Relaxed crystal structures

LaTe3 (Pm-3m), relaxed in PBE:
{"group": "Pm-3m", "cell": {"a": 4.946}, "sites": [["La", "1a", 0, 0, 0], ["Te", "3c", 0, 0.5, 0.5]]}

YAu3 (Pm-3m), relaxed in PBE:
{"group": "Pm-3m", "cell": {"a": 4.356}, "sites": [["Y", "1a", 0, 0, 0], ["Au", "3c", 0, 0.5, 0.5]]}

YbPt3 (Pm-3m), relaxed in PBE:
{"group": "Pm-3m", "cell": {"a": 4.104}, "sites": [["Yb", "1a", 0, 0, 0], ["Pt", "3c", 0, 0.5, 0.5]]}
